Relaxed surfaces of NpIrP (I41md)

Miller indices refer to the conventional cell with roughly a = 3.9 Å, c = 14.6 Å. A slab's termination, or an adsorbate's site, needn't be the most stable one. Unless it was free, the lattice is the bulk crystal's, which may come from another functional.

A (101) slab (4 Ir, 4 Np and 4 P atoms, net moment 7.6 μB), relaxed in RPBE with the first 5 atoms held:
12
Lattice="3.9994 0 0 -1.9997 7.5213 0 0 0 22.0216" pbc="T T F"
P 2 6.749 9.269
Ir 2 4.463 9.907
Np 0 2.16 10.534
Np 0 6.195 11.488
P 2 3.776 12.156
Np -0.007 4.844 7.961
P 1.996 2.637 8.3
Ir 1.999 0.361 8.946
Ir 2 1.604 12.993
P 0.001 0.371 13.155
Ir 1.998 5.562 13.64
Np 0 3.494 14.138

A (101) slab (4 Ir, 4 Np and 4 P atoms, net moment 7.6 μB), relaxed in RPBE with the first 6 atoms held:
12
Lattice="3.9994 0 0 -1.9997 7.5213 0 0 0 22.0216" pbc="T T F"
Np -0.007 4.844 6.711
P 1.996 2.637 7.05
Ir 1.999 0.361 7.696
P 2 6.749 8.019
Ir 2 4.463 8.657
Np 0 2.16 9.284
Np 0 6.294 10.319
P 2.001 3.789 10.865
Ir 2 1.635 11.752
P 0 0.398 11.985
Ir 1.998 5.568 12.381
Np 0 3.504 12.863

A (101) slab (4 Ir, 4 Np and 4 P atoms, net moment 7.6 μB), relaxed in RPBE with the first 6 atoms held:
12
Lattice="3.9994 0 0 -1.9997 7.5213 0 0 0 22.0216" pbc="T T F"
Np 0 3.494 6.634
Ir 1.998 5.562 7.132
P 0.001 0.371 7.617
Ir 2 1.604 7.779
P 2 3.776 8.616
Np 0 6.195 9.284
Np -0.003 2.066 10.206
Ir 1.998 4.459 10.863
P 2.005 6.757 11.525
Ir 2.004 0.357 11.851
P 1.992 2.634 12.454
Np -0.004 4.823 12.8

A (101) slab with C added as an adsorbate (1 C, 8 Ir, 8 Np and 8 P atoms, net moment 14.3 μB), relaxed in RPBE with the first 12 atoms held:
25
Lattice="1.9997 7.5213 0 -7.9988 0 0 0 0 22.0216" pbc="T T F"
Np -4 3.494 6.634
Np 0 3.494 6.634
Ir -6 5.562 7.132
Ir -2.001 5.562 7.132
P -3.999 0.371 7.617
P 0.001 0.371 7.617
Ir -5.998 1.604 7.779
Ir -1.999 1.604 7.779
P -5.999 3.776 8.616
P -2 3.776 8.616
Np -3.999 6.195 9.284
Np 0 6.195 9.284
Np -0.04 2.031 10.178
Np -3.936 2.06 10.171
Ir -6.072 4.377 10.931
Ir -1.922 4.446 10.857
P -6.045 6.806 11.326
P -1.969 6.844 11.342
Ir -6.015 0.25 11.954
Ir -1.992 0.437 11.957
P -5.899 2.494 12.363
P -2.042 2.726 12.54
Np -3.945 4.946 12.812
Np -0.107 5.082 12.953
C -6.06 4.043 13.202

A (101) slab with C added as an adsorbate (1 C, 8 Ir, 8 Np and 8 P atoms, net moment 13.9 μB), relaxed in RPBE with the first 12 atoms held:
25
Lattice="1.9997 7.5213 0 -7.9988 0 0 0 0 22.0216" pbc="T T F"
Np -4.007 4.844 6.711
Np -0.007 4.844 6.711
P -6.003 2.637 7.05
P -2.004 2.637 7.05
Ir -6 0.361 7.696
Ir -2 0.361 7.696
P -5.999 6.749 8.019
P -2 6.749 8.019
Ir -5.999 4.463 8.657
Ir -2 4.463 8.657
Np -3.999 2.16 9.284
Np 0 2.16 9.284
Np -4.031 6.32 10.315
Np 0.032 6.313 10.313
P -6.001 3.799 10.892
P -2.008 3.869 10.882
Ir -1.986 1.634 11.648
Ir -5.999 1.625 11.723
P -3.985 0.399 11.786
P -0.006 0.406 11.981
Ir -5.993 5.575 12.374
Ir -2.019 5.667 12.43
Np -3.954 3.373 12.984
Np -0.064 3.451 12.996
C -2.042 4.245 13.811

A (101) slab (8 Ir, 8 Np and 8 P atoms, net moment 15 μB), relaxed in RPBE with the first 12 atoms held:
24
Lattice="1.9997 7.5213 0 -7.9988 0 0 0 0 22.0216" pbc="T T F"
Np -4 3.494 6.634
Np 0 3.494 6.634
Ir -6 5.562 7.132
Ir -2.001 5.562 7.132
P -3.999 0.371 7.617
P 0.001 0.371 7.617
Ir -5.998 1.604 7.779
Ir -1.999 1.604 7.779
P -5.999 3.776 8.616
P -2 3.776 8.616
Np -3.999 6.195 9.284
Np 0 6.195 9.284
Np -4.002 2.034 10.199
Np 0 2.035 10.207
Ir -6.015 4.427 10.873
Ir -1.989 4.435 10.886
P -6.003 6.763 11.442
P -1.998 6.799 11.415
Ir -6.016 0.335 11.918
Ir -1.985 0.335 11.926
P -5.945 2.623 12.477
P -2.058 2.623 12.47
Np -4.007 4.843 12.797
Np 0.004 4.835 12.803

A (101) slab with CH3 added as an adsorbate (1 C, 3 H, 8 Ir, 8 Np and 8 P atoms, net moment 14.9 μB), relaxed in RPBE with the first 12 atoms held:
28
Lattice="1.9997 7.5213 0 -7.9988 0 0 0 0 22.0216" pbc="T T F"
Np -4.007 4.844 6.711
Np -0.007 4.844 6.711
P -6.003 2.637 7.05
P -2.004 2.637 7.05
Ir -6 0.361 7.696
Ir -2 0.361 7.696
P -5.999 6.749 8.019
P -2 6.749 8.019
Ir -5.999 4.463 8.657
Ir -2 4.463 8.657
Np -3.999 2.16 9.284
Np 0 2.16 9.284
Np -3.986 6.32 10.308
Np -0.011 6.306 10.312
P -1.994 3.759 10.865
P -6.006 3.913 10.903
Ir -1.999 1.569 11.708
Ir -6.011 1.699 11.737
P 0.026 0.359 11.797
P -4.035 0.429 12.04
Ir -1.993 5.581 12.352
Ir -6.008 5.631 12.579
Np -0.025 3.477 12.868
Np -3.981 3.563 12.878
C -6.033 4.897 14.658
H -5.163 4.33 15.071
H 1.09 4.325 15.051
H -6.044 5.826 15.251

A (101) slab with CH3 added as an adsorbate (1 C, 3 H, 8 Ir, 8 Np and 8 P atoms, net moment 14.5 μB), relaxed in RPBE with the first 12 atoms held:
28
Lattice="1.9997 7.5213 0 -7.9988 0 0 0 0 22.0216" pbc="T T F"
Np -4.007 4.844 6.711
Np -0.007 4.844 6.711
P -6.003 2.637 7.05
P -2.004 2.637 7.05
Ir -6 0.361 7.696
Ir -2 0.361 7.696
P -5.999 6.749 8.019
P -2 6.749 8.019
Ir -5.999 4.463 8.657
Ir -2 4.463 8.657
Np -3.999 2.16 9.284
Np 0 2.16 9.284
Np -0.001 6.345 10.301
Np -4.007 6.367 10.273
P -6.002 3.819 10.882
P -1.996 3.823 10.878
Ir -5.993 1.676 11.759
Ir -2.014 1.687 11.758
P -3.996 0.439 11.896
P -0.011 0.482 11.952
Ir -5.887 5.645 12.322
Ir -2.145 5.623 12.339
Np -4.005 3.498 12.915
Np -0.005 3.663 12.969
C 0.014 3.314 15.372
H -7.132 2.678 15.673
H -0.904 2.798 15.713
H 0.089 4.273 15.918

A (101) slab with CH3 added as an adsorbate (1 C, 3 H, 8 Ir, 8 Np and 8 P atoms, net moment 7 μB), relaxed in RPBE with the first 12 atoms held:
28
Lattice="1.9997 7.5213 0 -7.9988 0 0 0 0 22.0216" pbc="T T F"
Np -4 3.494 6.634
Np 0 3.494 6.634
Ir -6 5.562 7.132
Ir -2.001 5.562 7.132
P -3.999 0.371 7.617
P 0.001 0.371 7.617
Ir -5.998 1.604 7.779
Ir -1.999 1.604 7.779
P -5.999 3.776 8.616
P -2 3.776 8.616
Np -3.999 6.195 9.284
Np 0 6.195 9.284
Np -3.999 1.98 10.166
Np -0.002 1.983 10.189
Ir -5.98 4.38 10.856
Ir -2.026 4.382 10.853
Ir -5.993 0.233 11.734
Ir -1.991 0.258 11.733
P -6.001 6.601 11.676
P -1.981 6.604 11.658
P -5.991 2.503 12.365
P -2.009 2.519 12.373
Np -4.002 4.651 12.823
Np 0.011 4.669 12.929
C 0.08 4.891 15.354
H 1.092 5.169 15.71
H -0.607 5.696 15.682
H -0.211 3.953 15.859

A (101) slab (8 Ir, 8 Np and 8 P atoms, net moment 15 μB), relaxed in RPBE with the first 12 atoms held:
24
Lattice="1.9997 7.5213 0 -7.9988 0 0 0 0 22.0216" pbc="T T F"
Np -4.007 4.844 6.711
Np -0.007 4.844 6.711
P -6.003 2.637 7.05
P -2.004 2.637 7.05
Ir -6 0.361 7.696
Ir -2 0.361 7.696
P -5.999 6.749 8.019
P -2 6.749 8.019
Ir -5.999 4.463 8.657
Ir -2 4.463 8.657
Np -3.999 2.16 9.284
Np 0 2.16 9.284
Np -4 6.373 10.309
Np 0.002 6.366 10.308
P -5.998 3.82 10.865
P -2 3.821 10.864
Ir -5.999 1.677 11.77
Ir -1.998 1.678 11.766
P -3.998 0.445 11.995
P 0 0.443 11.995
Ir -5.996 5.611 12.365
Ir -2.003 5.612 12.364
Np -3.998 3.555 12.865
Np -0.001 3.555 12.865
